Relaxed point defects in Ti5Si2C3 (R-3m)

Each is one defect in a periodic cell, named by the atoms that it adds and removes. Nearby atoms may have rearranged, and its site needn't be the most stable one. Unless it was free, the lattice is the bulk crystal's, which may come from another functional.

O in place of one C atom (C26OSi18Ti45), relaxed in r2SCAN:
90
Lattice="-3.0604 3.5338 15.2304 -7.6509 -4.4172 15.2304 -1.5302 -0.8834 30.4609" pbc="T T T"
Ti -3.063 -1.768 6.445
Ti -1.531 0.885 6.446
C -1.53 -0.883 7.612
Si -3.06 -1.767 10.809
Si -1.531 0.878 10.81
Ti -4.592 -2.651 12.838
Ti -3.064 -0.004 12.835
C -6.122 -3.535 13.95
C -4.592 -0.884 13.951
C -1.525 -0.88 13.96
C -3.059 1.765 13.954
Ti -7.65 -4.417 15.235
Ti -6.121 -1.767 15.233
Ti -3.06 -1.767 15.234
Ti -4.591 0.882 15.235
Ti -1.56 0.901 15.211
C -4.59 -2.65 16.518
C -3.047 0.002 16.512
Ti -6.121 -3.534 17.629
Ti -4.589 -0.881 17.63
Ti -1.533 -0.885 17.631
Ti -3.061 1.769 17.633
Si -6.134 -1.76 19.646
Si -3.043 -1.757 19.646
Si -7.65 -4.417 19.653
Si -4.589 0.887 19.653
Ti -6.122 -3.535 21.674
Ti -7.654 -0.883 21.681
Ti -4.591 -0.884 21.672
Ti -1.529 -0.883 21.681
Ti -3.06 1.766 21.676
C -7.651 -2.65 22.845
C -4.59 -2.65 22.84
C -6.12 0 22.844
C -3.061 0 22.844
Ti -7.65 -4.417 24.009
Ti -6.118 -1.767 24.008
Ti -3.06 -1.767 24.009
Ti -4.59 0.884 24.009
Si -6.123 -3.535 26.041
Si -7.65 -0.884 26.039
Si -4.592 -0.884 26.043
Si -1.534 -0.886 26.043
Si -3.065 1.769 26.041
Ti -7.653 -4.418 28.065
Ti -9.181 -1.765 28.065
Ti -6.124 -1.765 28.066
Ti -3.062 -1.768 28.074
Ti -4.596 0.883 28.066
C -7.652 -2.658 29.189
C -4.594 -2.652 29.185
C -6.121 -0.001 29.181
C -3.061 0.002 29.184
Ti -6.092 -3.517 30.443
Ti -3.06 1.733 30.442
Ti -7.651 -0.883 30.464
Ti -4.592 -0.883 30.466
O -7.649 -4.416 31.733
C -9.175 -1.778 31.742
C -6.125 -1.778 31.743
C -3.06 -1.766 31.75
C -4.582 0.894 31.743
Ti -7.65 -2.643 32.862
Ti -4.588 -2.649 32.864
Ti -6.118 0 32.86
Ti -3.059 -0.001 32.863
Si -9.168 -3.54 34.875
Si -6.13 -3.539 34.875
Si -7.651 -0.898 34.877
Si -4.587 -0.884 34.884
Ti -7.652 -2.653 36.911
Ti -6.121 -0.001 36.903
C -7.651 -4.417 38.08
C -9.181 -1.767 38.075
C -6.121 -1.766 38.074
C -4.591 0.883 38.075
Ti -9.181 -3.533 39.242
Ti -6.118 -3.532 39.241
Ti -7.65 -0.882 39.239
Ti -4.59 -0.883 39.24
Si -7.651 -2.65 41.269
Si -6.122 -0.001 41.274
Ti -9.179 -3.534 43.295
Ti -7.651 -0.887 43.297
C -9.188 -1.764 44.42
C -9.188 -3.523 46.973
C -7.663 -0.881 46.973
Ti -9.174 -1.77 48.092
Si -10.71 -2.636 50.105
Ti -10.711 -2.651 54.473

N in place of one C atom (C26NSi18Ti45), relaxed in r2SCAN:
90
Lattice="-3.0604 3.5338 15.2304 -7.6509 -4.4172 15.2304 -1.5302 -0.8834 30.4609" pbc="T T T"
Ti 0 0 0.003
Ti -3.062 -1.768 6.446
Ti -1.531 0.884 6.447
C -1.53 -0.883 7.612
Si -3.059 -1.766 10.811
Si -1.534 0.879 10.811
Ti -4.592 -2.651 12.838
Ti -3.062 -0.001 12.84
C -6.122 -3.534 13.95
C -4.591 -0.884 13.951
C -1.527 -0.882 13.954
C -3.06 1.766 13.953
Ti -6.12 -1.767 15.233
Ti -3.061 -1.767 15.233
Ti -4.591 0.883 15.234
Ti -1.53 0.884 15.23
C -4.59 -2.65 16.517
C -3.052 0.001 16.513
Ti -6.12 -3.534 17.628
Ti -4.589 -0.882 17.628
Ti -1.516 -0.875 17.612
Ti -3.059 1.768 17.629
Si -6.139 -1.756 19.645
Si -3.039 -1.755 19.645
Si -7.648 -4.416 19.651
Si -4.589 0.884 19.651
Ti -6.122 -3.534 21.675
Ti -7.654 -0.882 21.683
Ti -4.591 -0.884 21.674
Ti -1.529 -0.883 21.683
Ti -3.06 1.766 21.677
C -7.651 -2.651 22.845
C -4.59 -2.65 22.84
C -6.12 0 22.844
C -3.061 0 22.844
Ti -7.65 -4.417 24.009
Ti -6.119 -1.767 24.008
Ti -3.06 -1.767 24.008
Ti -4.59 0.884 24.008
Si -6.12 -3.534 26.041
Si -7.65 -0.886 26.041
Si -4.593 -0.884 26.042
Si -1.534 -0.885 26.043
Si -3.066 1.766 26.041
Ti -7.652 -4.418 28.064
Ti -9.182 -1.768 28.07
Ti -6.122 -1.768 28.071
Ti -3.062 -1.768 28.074
Ti -4.592 0.883 28.071
C -7.652 -2.655 29.184
C -4.593 -2.652 29.184
C -6.121 -0.001 29.182
C -3.061 0.001 29.183
Ti -6.121 -3.534 30.461
Ti -7.651 -0.883 30.463
Ti -4.591 -0.883 30.465
Ti -3.06 1.767 30.461
N -7.65 -4.417 31.732
C -9.177 -1.773 31.743
C -6.123 -1.773 31.743
C -3.059 -1.766 31.747
C -4.586 0.89 31.743
Ti -7.65 -2.664 32.843
Ti -4.589 -2.649 32.859
Ti -6.119 0 32.858
Ti -3.059 0 32.859
Si -9.171 -3.537 34.876
Si -6.126 -3.537 34.875
Si -7.65 -0.904 34.876
Si -4.589 -0.882 34.881
Ti -7.652 -2.654 36.914
Ti -6.121 -0.001 36.904
C -7.651 -4.417 38.081
C -9.181 -1.767 38.075
C -6.12 -1.767 38.074
C -4.591 0.883 38.075
Ti -9.181 -3.533 39.242
Ti -6.119 -3.533 39.243
Ti -7.65 -0.882 39.238
Ti -4.59 -0.883 39.239
Si -7.653 -2.648 41.272
Si -6.123 -0.002 41.273
Ti -9.183 -3.534 43.3
Ti -7.652 -0.884 43.301
C -9.186 -1.765 44.415
C -9.184 -3.527 46.973
C -7.657 -0.883 46.974
Ti -9.192 -1.759 48.073
Si -10.709 -2.64 50.106
Ti -10.711 -2.651 54.473

Cl in place of one C atom (C26ClSi18Ti45), relaxed in r2SCAN:
90
Lattice="-3.0604 3.5338 15.2304 -7.6509 -4.4172 15.2304 -1.5302 -0.8834 30.4609" pbc="T T T"
Ti -3.056 -1.764 6.463
Ti -1.531 0.877 6.466
C -1.531 -0.884 7.636
Si -3.084 -1.781 10.799
Si -1.524 0.896 10.804
Ti -4.594 -2.652 12.834
Ti -3.068 -0.01 12.808
C -6.121 -3.534 13.943
C -4.592 -0.885 13.937
C -1.533 -0.885 13.937
C -3.073 1.773 13.922
Ti -6.117 -1.768 15.225
Ti -3.064 -1.769 15.223
Ti -1.638 0.945 15.157
C -4.589 -2.65 16.497
C -3.062 0.003 16.51
Ti -6.12 -3.533 17.618
Ti -4.588 -0.882 17.619
Ti -3.073 1.775 17.625
Ti -1.671 -0.965 17.769
Si -7.674 -4.431 19.662
Si -5.995 -1.838 19.68
Si -3.181 -1.837 19.68
Si -4.588 0.913 19.662
Ti -7.639 -0.892 21.65
Ti -6.123 -3.535 21.707
Ti -4.591 -0.883 21.708
Ti -1.544 -0.892 21.651
Ti -3.067 1.769 21.696
C -7.652 -2.646 22.85
C -6.123 -0.002 22.849
C -4.59 -2.65 22.875
C -3.057 -0.002 22.852
Ti -7.65 -4.417 24.02
Ti -6.125 -1.764 24.023
Ti -3.054 -1.763 24.027
Ti -4.589 0.884 24.022
Si -6.136 -3.542 26.037
Si -7.669 -0.863 26.026
Si -4.597 -0.876 26.036
Si -1.51 -0.872 26.03
Si -3.046 1.766 26.034
Ti -9.178 -1.755 28.045
Ti -6.129 -1.756 28.036
Ti -3.06 -1.767 28.033
Ti -4.603 0.882 28.038
Ti -7.652 -4.418 28.053
C -4.579 -2.644 29.149
C -7.651 -2.649 29.168
C -6.122 0 29.167
C -3.062 -0.014 29.153
Ti -6.013 -3.472 30.386
Ti -3.061 1.643 30.387
Ti -7.65 -0.88 30.455
Ti -4.594 -0.882 30.451
C -9.184 -1.766 31.742
C -6.116 -1.766 31.741
C -3.06 -1.767 31.733
C -4.589 0.88 31.741
Cl -7.649 -4.416 31.781
Ti -6.119 0.001 32.85
Ti -4.577 -2.642 32.856
Ti -3.06 -0.015 32.855
Ti -7.652 -2.483 33
Si -9.228 -3.505 34.9
Si -6.074 -3.507 34.9
Si -4.563 -0.896 34.893
Si -7.65 -0.739 34.91
Ti -7.652 -2.636 36.88
Ti -6.121 -0.001 36.938
C -7.652 -4.418 38.039
C -9.178 -1.77 38.08
C -6.124 -1.768 38.079
C -4.59 0.888 38.082
Ti -9.172 -3.537 39.227
Ti -6.127 -3.537 39.221
Ti -7.651 -0.888 39.254
Ti -4.589 -0.883 39.252
Si -7.643 -2.676 41.257
Si -6.118 -0.009 41.266
Ti -9.169 -3.537 43.275
Ti -7.646 -0.896 43.267
C -9.18 -1.768 44.399
Ti -9.179 -5.299 45.684
Ti -6.122 -0.004 45.681
C -9.182 -3.537 46.973
C -7.647 -0.88 46.972
Ti -9.037 -1.851 48.23
Si -10.71 -2.706 50.13
Ti -10.71 -2.641 54.458

P in place of one C atom (C26PSi18Ti45), relaxed in r2SCAN:
90
Lattice="-3.0604 3.5338 15.2304 -7.6509 -4.4172 15.2304 -1.5302 -0.8834 30.4609" pbc="T T T"
Ti -3.049 -1.761 6.448
Ti -1.53 0.868 6.447
C -1.531 -0.884 7.612
Si -2.956 -1.707 10.836
Si -1.53 0.762 10.836
Ti -4.584 -2.647 12.812
Ti -3.061 0.001 12.858
C -6.122 -3.534 13.919
C -4.592 -0.887 13.947
C -1.53 -0.883 13.97
C -3.058 1.768 13.952
Ti -3.06 -1.767 15.23
Ti -4.59 0.883 15.23
C -4.591 -2.65 16.491
C -3.056 0 16.514
Ti -6.122 -3.534 17.6
Ti -4.591 -0.882 17.603
Ti -1.536 -0.887 17.649
Ti -3.063 1.772 17.61
Si -7.669 -4.427 19.639
Si -6.015 -1.827 19.625
Si -3.165 -1.827 19.624
Si -4.594 0.912 19.641
Ti -7.532 -0.953 21.587
Ti -1.65 -0.953 21.585
Ti -6.123 -3.535 21.681
Ti -4.592 -0.883 21.681
Ti -3.074 1.774 21.678
C -7.644 -2.663 22.846
C -4.59 -2.65 22.849
C -6.106 0 22.847
C -3.075 0 22.844
Ti -7.649 -4.416 24.011
Ti -6.107 -1.774 24.014
Ti -3.071 -1.773 24.012
Ti -4.589 0.883 24.011
Si -6.103 -3.524 26.052
Si -7.61 -0.915 26.051
Si -4.588 -0.912 26.051
Si -1.576 -0.91 26.052
Si -3.166 1.827 26.067
Ti -9.182 -1.778 28.046
Ti -7.65 -4.417 28.092
Ti -6.118 -1.772 28.081
Ti -3.065 -1.77 28.081
Ti -4.59 0.882 28.089
C -4.592 -2.651 29.195
C -7.654 -2.649 29.185
C -6.125 0 29.177
C -3.058 0.002 29.182
Ti -7.655 -0.884 30.45
Ti -9.177 -3.533 30.472
Ti -6.124 -3.536 30.474
Ti -4.591 -0.883 30.461
C -9.178 -1.768 31.737
C -6.123 -1.768 31.74
C -3.059 -1.766 31.727
C -4.589 0.887 31.744
C -7.65 -4.417 31.772
Ti -4.586 -2.648 32.841
Ti -6.12 -0.001 32.833
Ti -3.058 -0.005 32.84
Ti -7.65 -2.639 32.876
Si -9.222 -3.502 34.87
Si -6.075 -3.507 34.87
Si -4.567 -0.901 34.871
Si -7.651 -0.762 34.855
Ti -7.652 -2.513 36.818
Ti -6.121 -0.002 36.911
P -7.651 -4.417 38.076
C -9.188 -1.754 38.076
C -6.113 -1.754 38.078
C -4.598 0.871 38.074
Ti -7.651 -0.868 39.244
Ti -4.59 -0.882 39.241
Ti -9.3 -3.464 39.335
Ti -6.001 -3.465 39.337
Si -7.658 -2.599 41.282
Si -6.144 0.017 41.281
Ti -9.191 -3.529 43.276
Ti -7.653 -0.879 43.312
C -9.182 -1.77 44.415
Ti -9.177 -5.299 45.679
Ti -7.653 -2.654 45.68
Ti -10.709 -2.647 45.702
C -9.18 -3.531 46.968
C -7.653 -0.885 46.97
Ti -9.171 -1.772 48.106
Si -10.704 -2.702 50.101
Ti -10.71 -2.788 54.565

S in place of one C atom (C26SSi18Ti45), relaxed in r2SCAN:
90
Lattice="-3.0604 3.5338 15.2304 -7.6509 -4.4172 15.2304 -1.5302 -0.8834 30.4609" pbc="T T T"
Ti -3.047 -1.759 6.446
Ti -1.53 0.865 6.444
C -1.53 -0.884 7.613
Si -2.962 -1.71 10.835
Si -1.532 0.772 10.834
Ti -4.585 -2.647 12.814
Ti -3.061 0.001 12.855
C -6.121 -3.534 13.923
C -4.592 -0.887 13.947
C -1.53 -0.883 13.969
C -3.058 1.768 13.952
Ti -3.06 -1.767 15.23
Ti -4.591 0.884 15.23
C -4.591 -2.65 16.492
C -3.056 0 16.514
Ti -6.121 -3.534 17.603
Ti -4.591 -0.882 17.605
Ti -1.535 -0.886 17.647
Ti -3.062 1.771 17.612
Si -7.666 -4.426 19.638
Si -6.024 -1.821 19.627
Si -3.158 -1.824 19.626
Si -4.595 0.908 19.64
Ti -7.537 -0.95 21.593
Ti -1.645 -0.95 21.59
Ti -6.123 -3.535 21.678
Ti -4.592 -0.883 21.678
Ti -3.076 1.776 21.674
C -7.646 -2.659 22.846
C -4.59 -2.65 22.848
C -6.11 0 22.848
C -3.071 0 22.844
Ti -7.649 -4.416 24.013
Ti -6.105 -1.776 24.017
Ti -3.074 -1.775 24.015
Ti -4.589 0.883 24.013
Si -6.106 -3.525 26.053
Si -7.612 -0.914 26.05
Si -4.586 -0.908 26.052
Si -1.575 -0.909 26.05
Si -3.157 1.821 26.064
Ti -9.183 -1.777 28.047
Ti -7.651 -4.417 28.088
Ti -6.119 -1.771 28.079
Ti -3.064 -1.769 28.08
Ti -4.59 0.882 28.086
C -4.592 -2.651 29.193
C -7.654 -2.649 29.184
C -6.125 0 29.177
C -3.058 0.001 29.182
Ti -9.177 -3.533 30.471
Ti -6.124 -3.536 30.472
Ti -7.655 -0.884 30.451
Ti -4.59 -0.884 30.461
C -9.178 -1.768 31.738
C -6.123 -1.768 31.739
C -3.059 -1.766 31.729
C -4.589 0.887 31.744
C -7.65 -4.417 31.769
Ti -4.587 -2.648 32.842
Ti -6.12 -0.001 32.836
Ti -3.058 -0.004 32.843
Ti -7.649 -2.64 32.874
Si -9.22 -3.504 34.872
Si -6.076 -3.508 34.872
Si -4.571 -0.9 34.87
Si -7.65 -0.772 34.857
Ti -7.651 -2.518 36.824
Ti -6.121 -0.002 36.909
S -7.651 -4.417 38.076
C -9.186 -1.758 38.076
C -6.116 -1.758 38.078
C -4.596 0.875 38.074
Ti -7.651 -0.865 39.248
Ti -4.59 -0.882 39.243
Ti -9.295 -3.467 39.329
Ti -6.006 -3.468 39.331
Si -7.658 -2.602 41.28
Si -6.14 0.017 41.282
Ti -9.191 -3.53 43.278
Ti -7.653 -0.88 43.309
C -9.182 -1.77 44.414
Ti -9.178 -5.299 45.68
Ti -7.653 -2.653 45.681
Ti -10.709 -2.647 45.702
C -9.18 -3.531 46.969
C -7.653 -0.885 46.97
Ti -9.172 -1.771 48.105
Si -10.704 -2.699 50.102
Ti -10.711 -2.782 54.559

B in place of one C atom (BC26Si18Ti45), relaxed in r2SCAN:
90
Lattice="-3.0604 3.5338 15.2304 -7.6509 -4.4172 15.2304 -1.5302 -0.8834 30.4609" pbc="T T T"
Ti -3.06 -1.767 6.453
Ti -1.528 0.886 6.453
C -1.528 -0.882 7.613
Si -3.034 -1.752 10.817
Si -1.527 0.852 10.817
Ti -4.586 -2.648 12.834
Ti -3.058 0.002 12.845
C -6.119 -3.533 13.943
C -4.588 -0.883 13.949
C -3.057 1.768 13.95
C -1.528 -0.882 13.955
Ti -7.648 -4.415 15.228
Ti -6.118 -1.766 15.229
Ti -3.058 -1.765 15.232
Ti -4.588 0.885 15.232
C -4.588 -2.649 16.508
C -3.057 0.002 16.514
Ti -6.118 -3.533 17.617
Ti -4.588 -0.881 17.618
Ti -1.529 -0.883 17.628
Ti -3.058 1.77 17.621
Si -6.086 -1.784 19.646
Si -3.084 -1.78 19.646
Si -7.653 -4.419 19.651
Si -4.585 0.897 19.651
Ti -6.119 -3.533 21.686
Ti -7.618 -0.901 21.659
Ti -4.589 -0.883 21.685
Ti -1.56 -0.901 21.659
Ti -3.057 1.767 21.684
C -7.645 -2.654 22.847
C -4.587 -2.648 22.849
C -6.112 0.002 22.846
C -3.064 0.002 22.846
Ti -7.648 -4.416 24.008
Ti -6.118 -1.764 24.009
Ti -3.055 -1.764 24.009
Ti -4.587 0.886 24.008
Si -6.115 -3.53 26.042
Si -7.648 -0.885 26.045
Si -4.59 -0.888 26.042
Si -1.534 -0.886 26.045
Si -3.086 1.785 26.047
Ti -7.648 -4.416 28.076
Ti -9.179 -1.769 28.065
Ti -6.118 -1.767 28.073
Ti -3.059 -1.766 28.073
Ti -4.588 0.885 28.075
C -7.649 -2.649 29.181
C -4.589 -2.649 29.183
C -6.119 0.001 29.18
C -3.058 0.002 29.18
Ti -9.177 -3.532 30.464
Ti -6.119 -3.533 30.465
Ti -7.649 -0.882 30.459
Ti -4.588 -0.882 30.462
C -7.648 -4.415 31.749
C -9.178 -1.765 31.742
C -6.118 -1.765 31.744
C -3.057 -1.765 31.741
C -4.587 0.886 31.745
Ti -6.117 0.001 32.849
Ti -7.648 -2.646 32.858
Ti -4.586 -2.648 32.852
Ti -3.056 0.001 32.851
Si -9.172 -3.533 34.879
Si -6.121 -3.534 34.879
Si -4.576 -0.886 34.881
Si -7.649 -0.845 34.876
Ti -7.65 -2.613 36.89
Ti -6.119 0.001 36.915
B -7.649 -4.416 38.079
C -9.181 -1.76 38.077
C -6.115 -1.76 38.077
C -4.591 0.879 38.077
Ti -7.647 -0.882 39.24
Ti -4.586 -0.882 39.238
Ti -9.209 -3.513 39.266
Ti -6.086 -3.514 39.265
Si -7.65 -2.647 41.275
Si -6.124 0.003 41.273
Ti -9.181 -3.531 43.295
Ti -7.649 -0.881 43.303
C -9.179 -1.766 44.411
Ti -10.708 -2.648 45.695
C -9.178 -3.532 46.973
C -7.648 -0.882 46.974
Ti -9.175 -1.767 48.089
Si -10.705 -2.643 50.11
Ti -10.707 -2.685 54.497

H in place of one C atom (C26HSi18Ti45), relaxed in r2SCAN:
90
Lattice="-3.0604 3.5338 15.2304 -7.6509 -4.4172 15.2304 -1.5302 -0.8834 30.4609" pbc="T T T"
Ti -3.061 -1.767 6.45
Ti -1.527 0.887 6.451
C -1.528 -0.882 7.615
Si -3.071 -1.773 10.805
Si -1.523 0.88 10.809
Ti -4.589 -2.65 12.847
Ti -3.066 -0.007 12.824
C -6.12 -3.533 13.948
C -4.589 -0.881 13.948
C -1.521 -0.878 13.962
C -3.054 1.766 13.953
Ti -7.646 -4.415 15.235
Ti -3.049 -1.76 15.234
Ti -4.589 0.882 15.235
Ti -1.596 0.924 15.177
C -4.587 -2.648 16.513
C -3.042 0.004 16.512
Ti -6.118 -3.532 17.62
Ti -4.587 -0.88 17.623
Ti -3.047 1.764 17.621
Ti -1.567 -0.904 17.676
Si -3.081 -1.779 19.648
Si -7.666 -4.426 19.654
Si -6.085 -1.792 19.651
Si -4.59 0.919 19.652
Ti -6.123 -3.535 21.686
Ti -7.644 -0.885 21.675
Ti -4.588 -0.879 21.68
Ti -1.531 -0.884 21.674
Ti -3.056 1.768 21.682
C -7.649 -2.648 22.848
C -4.587 -2.649 22.842
C -6.116 0.001 22.845
C -3.058 0.002 22.844
Ti -7.649 -4.416 24.013
Ti -6.115 -1.765 24.013
Ti -3.057 -1.765 24.005
Ti -4.587 0.886 24.014
Si -6.132 -3.54 26.041
Si -7.651 -0.866 26.034
Si -4.572 -0.887 26.042
Si -1.548 -0.894 26.04
Si -3.06 1.774 26.039
Ti -7.65 -4.417 28.082
Ti -9.177 -1.755 28.055
Ti -6.122 -1.755 28.054
Ti -3.058 -1.766 28.079
Ti -4.599 0.882 28.055
C -7.649 -2.656 29.191
C -4.594 -2.652 29.183
C -6.118 0 29.179
C -3.058 0.006 29.184
Ti -6.051 -3.494 30.409
Ti -3.058 1.689 30.408
Ti -7.649 -0.893 30.465
Ti -4.591 -0.881 30.466
C -9.172 -1.781 31.741
C -6.124 -1.78 31.742
C -4.578 0.898 31.742
H -7.645 -4.414 31.826
C -3.058 -1.765 31.753
Ti -4.599 -2.655 32.852
Ti -7.649 -2.597 32.91
Ti -6.116 0.002 32.853
Ti -3.056 0.013 32.852
Si -9.119 -3.562 34.886
Si -6.172 -3.563 34.885
Si -4.56 -0.901 34.883
Si -7.654 -0.84 34.881
Ti -7.649 -2.644 36.906
Ti -6.116 0 36.911
C -7.649 -4.416 38.076
C -9.178 -1.766 38.079
C -6.118 -1.764 38.075
C -4.587 0.885 38.074
Ti -9.177 -3.533 39.24
Ti -6.116 -3.531 39.231
Ti -7.646 -0.88 39.244
Ti -4.587 -0.882 39.244
Si -7.636 -2.659 41.264
Si -6.114 0.018 41.272
Ti -9.169 -3.536 43.285
Ti -7.641 -0.891 43.285
C -9.185 -1.762 44.421
Ti -7.658 -2.644 45.695
C -9.189 -3.519 46.971
C -7.664 -0.88 46.972
Ti -9.133 -1.792 48.14
Si -10.705 -2.583 50.116
Ti -10.709 -2.647 54.471

Se in place of one C atom (C26SeSi18Ti45), relaxed in r2SCAN:
90
Lattice="-3.0604 3.5338 15.2304 -7.6509 -4.4172 15.2304 -1.5302 -0.8834 30.4609" pbc="T T T"
Ti -3.045 -1.758 6.45
Ti -1.529 0.864 6.446
C -1.529 -0.883 7.615
Ti -4.427 -2.556 8.912
Si -2.919 -1.685 10.848
Si -1.529 0.731 10.847
Ti -4.579 -2.644 12.808
Ti -3.058 0.004 12.866
C -6.118 -3.532 13.916
C -4.589 -0.886 13.948
C -1.526 -0.881 13.978
C -3.053 1.771 13.954
Ti -7.642 -4.412 15.216
Ti -3.057 -1.765 15.232
Ti -4.587 0.886 15.231
C -4.587 -2.649 16.485
C -3.052 0.002 16.515
Ti -6.119 -3.533 17.595
Ti -4.588 -0.879 17.597
Ti -3.06 1.774 17.608
Ti -1.535 -0.886 17.654
Si -7.679 -4.433 19.637
Si -5.981 -1.844 19.616
Si -3.195 -1.845 19.615
Si -4.595 0.929 19.639
Ti -7.488 -0.977 21.554
Ti -1.692 -0.977 21.551
Ti -6.122 -3.535 21.677
Ti -4.591 -0.881 21.678
Ti -3.077 1.777 21.677
C -7.642 -2.662 22.847
C -4.589 -2.649 22.847
C -6.105 0.001 22.849
C -3.073 0.001 22.844
Ti -7.647 -4.415 24.015
Ti -6.102 -1.776 24.017
Ti -3.074 -1.775 24.014
Ti -4.588 0.883 24.015
Ti -9.179 -1.953 24.139
Si -6.095 -3.519 26.056
Si -7.599 -0.918 26.057
Si -4.582 -0.919 26.054
Si -1.582 -0.913 26.057
Si -3.191 1.844 26.078
Ti -9.179 -1.779 28.042
Ti -7.646 -4.415 28.099
Ti -6.114 -1.771 28.085
Ti -3.062 -1.768 28.085
Ti -4.586 0.883 28.096
C -7.651 -2.647 29.187
C -4.588 -2.649 29.199
C -6.122 0.002 29.178
C -3.053 0.004 29.185
Ti -7.653 -0.882 30.447
Ti -9.172 -3.531 30.476
Ti -6.121 -3.534 30.477
Ti -4.586 -0.882 30.462
C -9.174 -1.766 31.737
C -6.12 -1.767 31.739
C -3.055 -1.764 31.725
C -4.585 0.89 31.745
C -7.646 -4.415 31.777
Ti -4.582 -2.645 32.838
Ti -6.116 -0.001 32.828
Ti -3.054 -0.003 32.839
Ti -7.646 -2.634 32.881
Si -7.648 -0.724 34.846
Si -9.221 -3.499 34.867
Si -6.069 -3.504 34.867
Si -4.553 -0.91 34.87
Ti -7.65 -2.463 36.785
Ti -6.119 -0.002 36.909
Se -7.65 -4.417 38.077
C -9.187 -1.754 38.077
C -6.113 -1.754 38.079
C -4.596 0.872 38.075
Ti -7.649 -0.862 39.247
Ti -4.589 -0.881 39.245
Ti -9.341 -3.439 39.37
Si -7.655 -2.588 41.287
Si -6.147 0.025 41.284
Ti -9.191 -3.526 43.273
Ti -7.651 -0.876 43.315
C -9.178 -1.768 44.417
Ti -7.65 -2.653 45.678
Ti -10.704 -2.644 45.707
C -9.177 -3.528 46.968
C -7.65 -0.883 46.97
Ti -9.164 -1.771 48.112
Si -10.701 -2.702 50.097

As in place of one C atom (AsC26Si18Ti45), relaxed in r2SCAN:
90
Lattice="-3.0604 3.5338 15.2304 -7.6509 -4.4172 15.2304 -1.5302 -0.8834 30.4609" pbc="T T T"
Ti -3.049 -1.76 6.45
Ti -1.53 0.867 6.448
C -1.531 -0.884 7.612
Ti -4.434 -2.56 8.908
Si -2.924 -1.688 10.845
Si -1.531 0.727 10.845
Ti -4.582 -2.645 12.808
Ti -3.062 0.002 12.865
C -6.122 -3.534 13.915
C -4.593 -0.888 13.947
C -1.53 -0.883 13.976
C -3.057 1.769 13.952
Ti -3.06 -1.767 15.23
Ti -4.591 0.884 15.23
C -4.591 -2.651 16.485
C -3.056 0 16.514
Ti -6.123 -3.535 17.593
Ti -4.592 -0.881 17.596
Ti -3.064 1.772 17.606
Ti -1.539 -0.888 17.653
Si -7.681 -4.435 19.638
Si -5.985 -1.844 19.616
Si -3.197 -1.846 19.616
Si -4.594 0.927 19.64
Ti -7.496 -0.975 21.556
Ti -1.686 -0.974 21.553
Ti -6.123 -3.535 21.68
Ti -4.592 -0.882 21.68
Ti -3.075 1.775 21.679
C -7.643 -2.665 22.846
C -4.59 -2.65 22.848
C -6.105 0 22.848
C -3.076 0 22.844
Ti -7.648 -4.416 24.011
Ti -6.106 -1.775 24.013
Ti -3.072 -1.774 24.011
Ti -4.589 0.882 24.011
Ti -9.179 -1.947 24.135
Si -6.09 -3.516 26.053
Si -7.608 -0.917 26.055
Si -4.587 -0.927 26.052
Si -1.576 -0.91 26.055
Si -3.196 1.844 26.076
Ti -9.182 -1.781 28.042
Ti -7.649 -4.416 28.098
Ti -6.117 -1.772 28.085
Ti -3.066 -1.77 28.084
Ti -4.589 0.881 28.095
C -4.592 -2.651 29.198
C -7.654 -2.649 29.186
C -6.125 0 29.177
C -3.057 0.002 29.183
Ti -7.656 -0.884 30.447
Ti -9.176 -3.533 30.475
Ti -6.125 -3.537 30.477
Ti -4.59 -0.884 30.461
C -9.178 -1.768 31.736
C -6.124 -1.769 31.739
C -3.059 -1.766 31.724
C -4.589 0.888 31.745
C -7.65 -4.417 31.777
Ti -4.585 -2.647 32.838
Ti -6.119 -0.002 32.827
Ti -3.057 -0.006 32.837
Ti -7.65 -2.636 32.88
Si -7.65 -0.727 34.846
Si -9.224 -3.5 34.866
Si -6.075 -3.508 34.866
Si -4.555 -0.908 34.87
Ti -7.653 -2.47 36.787
Ti -6.12 -0.002 36.911
As -7.651 -4.417 38.076
C -9.189 -1.753 38.076
C -6.113 -1.753 38.078
C -4.599 0.87 38.074
Ti -7.651 -0.867 39.243
Ti -4.591 -0.881 39.242
Ti -9.336 -3.442 39.365
Si -7.658 -2.596 41.286
Si -6.156 0.025 41.282
Ti -9.194 -3.527 43.272
Ti -7.654 -0.877 43.315
C -9.182 -1.77 44.416
Ti -9.176 -5.298 45.675
Ti -7.654 -2.655 45.677
Ti -10.708 -2.646 45.705
C -9.18 -3.531 46.966
C -7.654 -0.885 46.97
Ti -9.168 -1.773 48.11
Si -10.704 -2.704 50.097
